Relaxed surfaces of Y4TeS2 (Cmcm)

Miller indices refer to the conventional cell with roughly a = 4.0 Å, b = 13.0 Å, c = 13.4 Å. A slab's termination, or an adsorbate's site, needn't be the most stable one. Unless it was free, the lattice is the bulk crystal's, which may come from another functional.

A (130) slab (16 S, 8 Te and 32 Y atoms), relaxed in r2SCAN with the first 26 atoms held:
56
Lattice="8.7925 0 0 0 13.4928 0 0 0 25.8917" pbc="T T F"
Y 0.17 10.12 10.68
Y 3.377 8.297 10.933
Y 3.377 11.942 10.933
S 0.746 7.567 11.207
S 0.746 12.672 11.207
Y 6.914 0 11.486
Y 6.914 6.746 11.486
S 4.289 0.821 11.766
S 4.289 5.926 11.766
Y 1.658 1.55 12.04
Y 1.658 5.196 12.04
Y 4.865 3.373 12.292
Te 7.918 3.373 12.404
Te 3.242 10.12 13.488
Y 6.295 10.12 13.599
Y 0.709 8.297 13.852
Y 0.709 11.942 13.852
S 6.871 7.567 14.126
S 6.871 12.672 14.126
Y 4.246 0 14.405
Y 4.246 6.746 14.405
S 1.621 0.821 14.685
S 1.621 5.926 14.685
Y 7.783 1.55 14.959
Y 7.783 5.196 14.959
Y 2.197 3.373 15.211
Te 8.503 10.12 7.563
Y 2.725 10.12 7.883
S 3.316 7.51 8.162
Y 5.937 8.362 8.194
Y 5.937 11.877 8.194
S 3.316 12.729 8.162
S 6.91 0.836 8.675
S 6.91 5.91 8.675
Y 0.704 6.806 8.721
Y 0.704 13.433 8.721
Y 4.319 1.546 9.189
Te 1.699 3.373 9.167
Y 4.319 5.201 9.189
Y 7.401 3.373 9.424
Te 5.917 10.12 10.653
Te 5.243 3.373 15.239
Y 3.759 10.12 16.468
Y 6.841 8.292 16.703
Te 0.668 10.12 16.724
Y 6.841 11.947 16.703
Y 1.663 0.059 17.171
Y 1.663 6.687 17.171
S 4.25 7.583 17.216
S 4.25 12.657 17.216
S 7.843 0.764 17.729
Y 5.222 1.616 17.698
Y 5.222 5.131 17.698
S 7.843 5.983 17.729
Y 8.435 3.373 18.008
Te 2.657 3.373 18.329

A (023) slab (12 S, 6 Te and 24 Y atoms), relaxed in r2SCAN with the first 14 atoms held:
42
Lattice="3.9544 0 0 1.9772 23.6889 0 0 0 26.0178" pbc="T T F"
Y 1.977 1.492 11.347
Y 1.977 7.951 11.719
Y 3.954 4.828 11.772
Y 1.977 12.239 12.472
S 3.954 14.099 12.873
S 3.954 2.462 13.017
Te 3.954 9.865 13.045
Y 1.977 16.004 13.195
Te 3.954 22.142 13.345
S 1.977 5.856 13.373
S 3.954 17.909 13.517
Y 1.977 19.769 13.918
Y 1.977 3.491 14.618
Y 3.954 0.367 14.671
Y 1.977 20.086 7.716
Y 3.954 2.46 8.009
Y 3.954 23.116 8.021
Y 3.954 6.895 8.995
S 1.977 8.744 9.01
S 3.954 20.76 9.383
Te 1.977 4.329 9.458
S 3.954 0.467 9.698
S 1.977 12.454 9.666
Te 1.977 16.583 9.833
Y 3.954 10.481 9.934
Y 3.954 14.254 10.212
Y 1.977 21.79 10.913
Y 3.954 18.609 10.97
Y 3.954 6.583 15.226
Y 1.977 10.163 15.477
Y 3.954 13.288 15.463
Y 3.954 17.76 16.155
Te 1.977 15.444 16.411
Y 3.954 21.515 16.454
S 1.977 7.806 16.652
S 1.977 19.549 16.72
Te 3.954 3.826 16.971
S 3.954 11.109 17.063
Y 1.977 1.364 17.447
S 1.977 23.22 17.381
Y 1.977 5.782 18.335
Y 3.954 8.684 18.263

A (001) slab (8 S, 4 Te and 16 Y atoms), relaxed in r2SCAN with the first 8 atoms held:
28
Lattice="3.9544 0 0 0 12.9805 0 0 0 28.7928" pbc="T T F"
Y 0 3.506 12.574
Y 1.977 9.996 12.574
Y 1.977 0.969 14.396
Te 1.977 5.13 14.396
Y 0 7.459 14.396
Te 0 11.621 14.396
Y 0 3.506 16.219
Y 1.977 9.996 16.219
Y 1.977 12.058 7.796
Te 0 1.417 7.958
Y 0 9.569 9.398
Y 1.977 3.127 9.565
S 0 4.915 10.121
S 1.977 11.252 10.276
Y 0 0.067 10.882
Y 1.977 6.375 11.404
S 1.977 1.751 11.838
S 0 8.278 11.797
S 1.977 1.788 16.996
S 0 8.242 16.955
Y 0 12.866 17.389
Y 1.977 6.557 17.91
S 0 4.762 18.517
S 1.977 11.405 18.672
Y 0 9.617 19.228
Y 1.977 3.079 19.394
Te 1.977 7.907 20.835
Y 0 5.568 20.997

A (021) slab (8 S, 4 Te and 16 Y atoms), relaxed in r2SCAN with the first 11 atoms held:
28
Lattice="3.9544 0 0 1.9772 14.9726 0 0 0 27.4711" pbc="T T F"
Y 1.977 9.016 11.719
S 1.977 11.688 11.804
S 3.954 4.311 12.032
Y 1.977 5.73 13.299
Te 1.977 0.363 13.499
Y 3.954 11.706 13.736
Te 3.954 8.077 13.972
Y 3.954 2.71 14.172
S 1.977 4.129 15.44
S 1.977 11.725 15.667
Y 1.977 14.397 15.753
Te 1.977 12.314 7.698
Y 1.977 9.054 8.069
Y 3.954 14.723 8.494
S 3.954 1.389 9.411
S 3.954 8.924 9.867
Y 3.954 11.58 9.944
Y 3.954 6.258 10.104
Y 1.977 2.485 11.073
Y 1.977 14.362 11.388
Y 1.977 9.029 16.224
Y 3.954 5.857 16.348
Y 1.977 2.181 17.25
Y 3.954 11.851 17.513
S 3.954 14.53 17.615
S 1.977 6.782 18.038
Y 3.954 8.278 19.025
Te 1.977 10.522 19.457

A (023) slab (24 S, 12 Te and 48 Y atoms), relaxed in r2SCAN with the first 30 atoms held:
84
Lattice="3.9544 0 0 0 47.3778 0 0 0 26.3902" pbc="T T F"
Y 1.977 1.492 11.347
Y 0 25.181 11.347
Y 1.977 7.951 11.719
Y 0 31.64 11.719
Y 0 4.828 11.772
Y 1.977 28.517 11.772
Y 1.977 12.239 12.472
Y 0 35.928 12.472
S 0 14.099 12.873
S 1.977 37.788 12.873
S 0 2.462 13.017
Te 0 9.865 13.045
S 1.977 26.151 13.017
Te 1.977 33.554 13.045
Y 1.977 16.004 13.195
Y 0 39.693 13.195
Te 0 22.142 13.345
Te 1.977 45.831 13.345
S 1.977 5.856 13.373
S 0 29.545 13.373
S 0 17.909 13.517
S 1.977 41.597 13.517
Y 1.977 19.769 13.918
Y 0 43.458 13.918
Y 1.977 3.491 14.618
Y 0 27.18 14.618
Y 0 0.367 14.671
Y 1.977 24.056 14.671
Y 0 6.826 15.043
Y 1.977 30.515 15.043
Y 0 43.807 7.696
Y 0 2.467 8.002
Y 1.977 46.814 8.018
Y 1.977 26.16 8.138
Y 0 23.265 8.181
Y 0 6.882 8.978
S 1.977 8.727 9.002
Y 1.977 30.636 8.958
S 0 32.477 9.012
S 0 20.821 9.319
Te 0 28.16 9.399
S 1.977 44.457 9.378
Te 1.977 4.33 9.456
S 0 0.476 9.694
S 1.977 12.421 9.658
S 0 36.156 9.671
S 1.977 24.133 9.789
Te 0 40.277 9.842
Y 0 10.454 9.925
Y 1.977 34.189 9.936
Te 1.977 16.517 9.96
Y 0 14.208 10.219
Y 1.977 37.951 10.226
Y 0 18.657 10.916
Y 1.977 21.763 10.916
Y 0 45.486 10.908
Y 1.977 42.308 10.973
Y 1.977 37.077 15.417
Y 1.977 10.245 15.474
Y 0 13.35 15.474
Y 0 33.899 15.482
Y 0 17.8 16.171
Y 1.977 41.434 16.164
Te 1.977 15.49 16.43
Y 0 21.553 16.465
Te 0 39.108 16.548
Y 1.977 45.197 16.454
S 1.977 7.874 16.601
S 1.977 19.587 16.732
S 0 31.531 16.696
S 0 43.229 16.719
Te 1.977 27.677 16.934
Te 0 3.847 16.991
S 1.977 34.929 17.012
S 0 11.186 17.072
Y 1.977 1.372 17.432
S 1.977 23.281 17.388
Y 0 25.126 17.412
S 0 46.908 17.378
Y 0 8.742 18.21
Y 1.977 5.847 18.252
Y 0 29.541 18.388
Y 1.977 32.571 18.372
Y 0 35.578 18.694

A (012) slab (16 S, 8 Te and 32 Y atoms), relaxed in r2SCAN with the first 26 atoms held:
56
Lattice="3.9544 0 0 0 29.2579 0 0 0 27.1961" pbc="T T F"
Te 0 5.644 11.474
Y 1.977 20.62 11.655
Y 1.977 24.968 11.86
S 0 26.864 12.023
Y 0 10.803 12.101
Y 1.977 14.165 12.102
Y 0 17.528 12.102
Y 1.977 28.794 12.102
S 0 1.467 12.18
Y 1.977 3.363 12.343
Y 1.977 7.711 12.548
Te 0 22.686 12.729
S 0 15.339 13.636
S 1.977 18.751 13.56
Te 1.977 11.403 14.467
Y 0 26.379 14.648
Y 0 1.469 14.853
S 1.977 3.365 15.016
Y 0 5.295 15.095
Y 1.977 16.561 15.094
Y 0 19.924 15.095
Y 1.977 23.287 15.095
S 1.977 7.226 15.173
Y 0 9.121 15.336
Y 0 13.469 15.541
Te 1.977 28.445 15.722
S 0 3.911 7.735
Y 0 14.742 8.677
S 1.977 21.068 8.861
Te 1.977 28.948 8.877
Y 1.977 5.083 8.984
Y 0 19.235 9.047
Y 1.977 11.787 9.084
S 1.977 24.82 9.053
Y 0 8.375 9.299
Y 0 26.666 9.387
Y 0 1.97 9.514
Y 0 22.897 9.561
Te 1.977 16.803 9.844
S 0 12.966 10.599
S 1.977 9.612 10.673
S 0 24.478 16.523
S 1.977 21.124 16.597
Te 0 17.287 17.352
Y 1.977 11.193 17.636
Y 1.977 2.862 17.682
Y 1.977 7.424 17.809
Y 1.977 25.714 17.898
S 0 9.27 18.143
Y 1.977 14.854 18.149
Y 0 22.302 18.112
Y 0 29.007 18.212
Te 0 5.142 18.319
S 0 13.022 18.336
Y 1.977 19.348 18.519
S 1.977 0.921 19.461

A (012) slab (16 S, 8 Te and 32 Y atoms), relaxed in r2SCAN with the first 25 atoms held:
56
Lattice="3.9544 0 0 0 29.2579 0 0 0 26.441" pbc="T T F"
Y 0 26.379 10.823
Y 0 1.469 11.029
S 1.977 3.365 11.192
Y 0 5.295 11.27
S 1.977 7.226 11.349
Y 1.977 16.561 11.27
Y 0 19.924 11.27
Y 1.977 23.287 11.271
Y 0 9.121 11.511
Y 0 13.469 11.717
Te 1.977 28.445 11.897
S 0 24.51 12.729
S 1.977 21.098 12.805
Te 0 17.162 13.636
Y 1.977 2.88 13.816
Y 1.977 7.228 14.022
S 0 9.124 14.185
Y 1.977 11.054 14.263
S 0 12.984 14.342
Y 0 22.32 14.263
Y 1.977 25.683 14.263
Y 0 29.046 14.264
Y 1.977 14.88 14.504
Y 1.977 19.228 14.71
Te 0 4.946 14.89
Y 1.977 20.485 7.837
S 0 26.833 8.029
Te 0 5.507 8.051
S 0 1.348 8.217
Y 0 10.921 8.153
Y 0 17.539 8.24
Y 1.977 24.997 8.221
Y 1.977 3.2 8.556
Y 1.977 13.953 8.575
Y 1.977 7.812 8.738
Y 1.977 28.673 8.725
Te 0 22.549 9.013
S 0 15.373 9.836
S 1.977 18.72 9.765
Te 1.977 11.354 10.583
S 1.977 0.988 15.705
S 0 26.881 15.76
Te 1.977 23.047 16.522
Y 0 8.722 16.838
Y 0 16.972 16.802
Y 0 13.217 16.975
Y 0 2.257 17.161
S 1.977 15.061 17.308
Y 0 20.625 17.314
Y 1.977 28.036 17.281
Y 1.977 5.611 17.527
Te 1.977 10.963 17.503
S 1.977 18.797 17.507
Y 0 25.109 17.685
S 1.977 3.222 18.608
S 0 6.87 18.668

A (045) slab (20 S, 10 Te and 40 Y atoms), relaxed in r2SCAN with the first 30 atoms held:
70
Lattice="3.9544 0 0 1.9772 42.2055 0 0 0 27.0457" pbc="T T F"
S 3.954 28.445 11.41
Te 1.977 32.467 11.435
S 1.977 36.699 11.634
Y 1.977 8.953 11.8
Y 3.954 12.069 12.021
Y 3.954 38.569 12.121
Y 1.977 22.863 12.222
Y 3.954 25.979 12.443
S 1.977 40.438 12.609
Te 3.954 2.465 12.808
S 1.977 6.487 12.833
Y 3.954 16.274 13.147
Y 1.977 0.05 13.171
Y 1.977 29.265 13.159
S 3.954 9.837 13.485
Te 1.977 13.86 13.51
S 1.977 18.092 13.709
Y 3.954 32.551 13.875
Y 1.977 35.667 14.096
Y 3.954 19.961 14.196
Y 1.977 4.255 14.297
Y 3.954 7.371 14.518
S 1.977 21.83 14.684
Te 1.977 26.063 14.883
S 3.954 30.085 14.908
Y 1.977 10.657 15.234
Y 3.954 23.648 15.246
Y 1.977 39.872 15.222
S 1.977 33.435 15.559
Te 3.954 37.457 15.584
Y 3.954 4.034 7.733
Y 1.977 6.935 7.914
S 3.954 1.487 8.685
Y 1.977 11.304 9.177
S 1.977 4.775 9.411
Te 3.954 8.793 9.42
S 3.954 13.13 9.394
Y 1.977 27.662 9.788
Y 3.954 30.594 9.961
Y 1.977 41.405 10.126
Y 1.977 2.318 10.348
S 3.954 16.738 10.375
Y 1.977 14.754 10.465
S 1.977 25.148 10.78
Y 3.954 5.877 10.937
Y 1.977 18.474 11.094
Te 3.954 20.806 11.054
Y 3.954 34.918 11.216
Y 3.954 1.504 15.842
S 3.954 41.676 15.904
Y 3.954 14.006 15.965
Y 1.977 17.178 16.191
Y 3.954 27.845 16.397
Y 1.977 30.968 16.556
S 1.977 3.167 16.904
Te 1.977 7.622 16.872
S 3.954 11.537 16.958
Y 3.954 5.016 17.099
Y 1.977 21.472 17.328
Y 3.954 34.036 17.255
Te 3.954 19.119 17.481
S 1.977 14.89 17.586
S 3.954 23.222 18.037
Y 1.977 25.216 17.953
Y 3.954 9.388 18.444
Y 1.977 12.41 18.722
Te 3.954 31.304 18.922
S 3.954 26.902 19.037
Y 1.977 28.785 19.17
Y 3.954 15.373 19.32

A (113) slab (16 S, 8 Te and 32 Y atoms), relaxed in r2SCAN with the first 23 atoms held:
56
Lattice="6.7847 0 0 -3.3275 17.6307 0 0 0 26.7418" pbc="T T F"
Y 0.351 6.345 11.485
Te 2.453 15.087 11.572
Y -2.202 17.395 11.66
Y 3.354 8.482 11.776
Y 0 10.326 11.992
Y 3.431 12.17 12.209
Y 2.202 3.257 12.325
Te 4.332 5.565 12.413
Y -0.351 14.307 12.5
S -0.056 1.811 12.911
S 1.097 8.153 13.302
Y 4.48 0.293 13.44
S 4.535 10.065 13.578
S -1.097 16.407 13.969
Y 5.983 3.91 14.38
Te 1.301 12.652 14.467
Y 3.431 14.96 14.555
Y 2.202 6.047 14.671
Y -1.152 7.891 14.887
Y 2.278 9.735 15.103
Y 1.049 0.822 15.22
Te 3.179 3.13 15.308
Y -1.503 11.872 15.395
Te 4.933 7.841 7.591
S 0.105 14.787 7.903
Y -0.142 5.3 7.989
S 4.565 3.671 8.172
Te 0.109 0.231 8.728
Y 2.397 2.278 8.814
Y 0.875 8.708 8.918
Y 4.591 10.619 9.03
Y 1.154 12.661 9.179
Y 3.258 5.782 9.29
Y -2.16 14.593 9.255
Y 0.836 16.655 9.616
S 1.111 4.19 10.064
S 2.262 10.504 10.415
Y 5.623 2.774 10.559
S -1.146 12.506 10.665
S 3.393 1.197 11.055
S 2.227 17.029 15.794
S -0.049 5.695 16.2
S 3.355 7.648 16.411
Y 0.008 15.473 16.365
S -2.267 13.941 16.917
Y 4.796 1.558 17.236
Te 0.158 10.003 17.276
Y 2.217 12.53 17.399
Y 1.013 3.582 17.621
Y 4.442 5.518 17.761
Y 1.193 7.185 18.016
Y 3.289 15.985 17.978
Te 2.126 0.353 18.162
Y 4.243 9.213 18.284
S 1.22 14.561 18.699
S 5.528 3.384 18.984

A (025) slab (20 S, 10 Te and 40 Y atoms), relaxed in r2SCAN with the first 26 atoms held:
70
Lattice="3.9544 0 0 1.9772 35.1445 0 0 0 27.6911" pbc="T T F"
Y 3.954 9.396 11.571
Te 1.977 0.852 11.672
Y 1.977 6.045 11.857
Y 3.954 3.002 12.566
S 3.954 14.089 12.634
S 3.954 31.894 12.731
Y 1.977 33.797 12.731
Y 1.977 29.964 12.817
Y 1.977 26.132 12.902
S 3.954 28.034 12.903
S 1.977 10.696 13
Y 1.977 21.782 13.068
Y 3.954 18.739 13.777
Te 3.954 23.932 13.962
Y 1.977 15.388 14.063
Te 3.954 6.845 14.164
Y 3.954 12.038 14.349
Y 1.977 8.995 15.058
S 1.977 20.081 15.125
S 3.954 2.743 15.222
Y 1.977 4.645 15.223
Y 1.977 0.813 15.309
Y 3.954 32.124 15.394
S 1.977 34.027 15.395
S 3.954 16.688 15.492
Y 3.954 27.775 15.56
S 3.954 19.705 7.618
S 3.954 15.933 7.68
S 3.954 2.262 7.813
Y 1.977 21.556 7.844
Y 1.977 14.129 8.04
Y 1.977 9.709 8.116
S 3.954 33.775 8.073
Y 1.977 17.825 8.266
Y 3.954 6.797 8.753
Y 1.977 3.374 9.147
Te 3.954 11.847 9.143
Y 1.977 35.122 9.105
Te 1.977 29.796 9.582
S 1.977 25.738 10.11
Y 3.954 32.079 10.05
S 1.977 8.076 10.17
Y 3.954 27.595 10.293
Y 3.954 20.034 10.409
S 1.977 21.939 10.429
S 3.954 4.732 10.52
Y 3.954 15.744 10.498
Y 3.954 23.871 10.598
Y 1.977 12.757 11.342
Te 1.977 17.86 11.533
Y 1.977 24.774 16.26
Te 1.977 29.985 16.523
Y 3.954 21.323 16.645
Y 1.977 17.973 16.823
Te 1.977 12.462 16.919
Y 3.954 14.75 17.225
Y 3.954 6.724 17.331
S 3.954 26.044 17.605
Y 3.954 10.301 17.687
Y 3.954 3.027 17.839
S 1.977 8.526 17.915
S 1.977 22.746 17.926
S 1.977 4.88 18.028
Y 1.977 33.602 18.044
Te 1.977 0.795 18.548
Y 1.977 27.554 18.744
Te 3.954 18.998 18.905
Y 3.954 30.596 18.916
Y 3.954 24.016 19.38
Y 1.977 21.071 19.919

A (133) slab (20 S, 10 Te and 40 Y atoms), relaxed in r2SCAN with the first 24 atoms held:
70
Lattice="8.7925 0 0 -0.7891 16.0854 0 0 0 27.4787" pbc="T T F"
S 2.625 6.5 11.535
Y 5.256 7.261 11.702
S 5.293 12.371 11.866
Te 7.789 8.988 12.39
Y 2.049 8.927 12.483
Y 2.668 12.907 12.547
Y 4.076 0.802 12.611
Te 7.128 0.741 12.704
S 0.043 13.443 13.228
Y 0.869 2.468 13.392
S 3.5 3.229 13.559
Y 5.256 10.319 13.687
Y 6.125 4.07 13.771
Y 6.204 13.906 13.856
S -0.043 4.91 13.983
Y 2.588 5.672 14.151
S 2.625 10.782 14.314
Te 5.121 7.399 14.838
Y 8.174 7.338 14.932
Y 0 11.318 14.996
Y 0.619 15.298 15.059
Te 3.672 15.237 15.153
S 6.168 11.854 15.677
Y 6.994 0.879 15.84
Te 3.643 4.35 7.749
Y 0.699 3.954 7.986
Y 0.017 0.183 8.068
S 6.132 0.401 8.242
S -0.038 6.456 8.454
Y 6.21 5.6 8.629
Y 3.562 0.941 8.833
Y 2.546 7.176 8.998
S 5.15 8.085 8.968
Y 1.773 13.425 8.963
S 7.94 13.883 9.325
Y 7.729 8.735 9.358
Te 1.543 10.236 9.364
Y 6.794 2.328 10.055
Y 4.509 10.538 10.086
Te 1.106 2.185 10.323
Y 5.444 14.64 10.257
S 2.745 15.06 10.772
Y 3.541 4.071 10.907
S 6.165 4.765 11.153
Y 7.963 11.881 11.161
Y -0.035 5.751 11.29
Y 0.085 15.444 11.403
S 0.85 1.643 15.935
Y 3.547 2.263 16.22
Y 2.566 8.859 16.162
S 6.117 3.353 16.372
Y 3.481 12.359 16.357
Y -0.051 4.067 16.641
S -0.098 9.191 16.802
Te 2.27 6.095 17.305
Y 5.39 5.746 17.401
Y 6.059 9.838 17.518
Y 6.984 13.692 17.452
S 3.401 10.397 18.224
Te 1.132 14.084 18.227
Y 3.814 15.442 18.189
Y 0.937 0.99 18.501
Y 0.829 11.007 18.49
S 7.152 0.056 18.587
Y -0.319 7.161 18.614
Y 6.083 2.533 18.905
S 3.556 1.594 19.078
S 5.991 7.668 19.109
Y 2.808 4.031 19.376
Te -0.149 3.831 19.823
